Relaxed point defects in CdGa2O4 (Fd-3m)

Each is one defect in a periodic cell, named by the atoms that it adds and removes. Nearby atoms may have rearranged, and its site needn't be the most stable one. Unless it was free, the lattice is the bulk crystal's, which may come from another functional.

One O vacancy (Cd12Ga24O47, charge +1, atomic moments summing to 0.5 μB), relaxed in r2SCAN:
83
Lattice="-8.613 -4.3065 4.3065 -4.3065 4.3065 8.613 -4.3065 8.613 -4.3065" pbc="T T T"
Ga -4.312 6.461 -2.187
O -6.296 6.611 -2.03
O -4.45 6.602 -0.191
O -6.299 8.445 -0.161
O -10.638 4.18 -0.112
Ga -2.133 2.147 0.018
Ga -8.63 4.292 -0.001
Ga -6.433 6.446 -0.039
O -4.137 1.992 0.175
O -6.625 4.462 0.152
O -8.449 6.299 0.158
Cd -7.544 1.076 1.082
Cd -7.552 9.666 1.074
Cd -11.666 5.571 1.256
O -4.137 0.152 2.012
O -10.946 1.965 1.976
O -2.298 2.002 2.013
O -8.45 4.463 1.998
O -6.554 6.304 1.982
Ga -2.132 0.012 2.145
Ga -6.422 4.291 2.138
Ga -8.463 6.426 2.122
Ga -4.289 2.143 2.168
O -8.873 8.357 2.237
O -8.782 -0.165 2.303
O -6.299 2.309 2.302
O -4.443 4.142 2.313
O -13.034 4.18 2.284
Cd -5.381 -1.064 3.24
Cd -9.72 3.221 3.202
Cd -5.341 7.535 3.257
O -10.685 8.357 4.048
O -10.619 -0.165 4.14
O -6.306 4.179 4.135
O -8.869 6.552 4.052
O -8.73 -2.002 4.191
O -4.473 2.309 4.166
Ga -8.63 0.007 4.291
Ga -6.474 2.195 4.283
Ga -12.923 4.292 4.292
Ga -4.295 4.308 4.312
Ga -8.647 8.582 4.275
O -6.667 8.731 4.427
O -8.498 10.562 4.425
O -6.625 0.179 4.463
O -8.469 2.014 4.452
O -10.923 4.463 4.472
O -12.764 6.299 4.473
Ga -10.799 6.425 4.458
Cd -11.839 1.075 5.378
Cd -7.552 5.399 5.37
Cd -11.848 9.666 5.37
O -8.458 0.179 6.296
O -6.625 2.071 6.296
O -12.77 4.461 6.297
O -4.144 4.469 6.303
O -8.494 8.731 6.255
Ga -6.497 0.161 6.425
Ga -8.638 2.195 6.447
O -10.94 6.303 6.367
Ga -6.477 8.584 6.444
Ga -10.784 4.291 6.5
Ga -12.961 6.446 6.488
O -10.619 2.309 6.623
O -8.787 4.179 6.615
O -14.952 6.611 6.626
O -6.3 6.596 6.622
O -13.084 8.445 6.622
Cd -9.681 -1.065 7.54
Cd -5.367 3.282 7.555
Cd -9.665 7.535 7.581
O -8.755 2.309 8.448
O -10.609 4.142 8.479
O -13.113 6.602 8.472
Ga -10.753 2.143 8.632
Ga -8.609 4.308 8.626
Ga -15.11 6.461 8.61
O -10.909 0.152 8.784
O -12.747 1.991 8.785
O -6.619 4.469 8.778
O -10.908 2.001 10.624
Ga -10.777 0.012 10.79
Ga -12.903 2.146 10.789
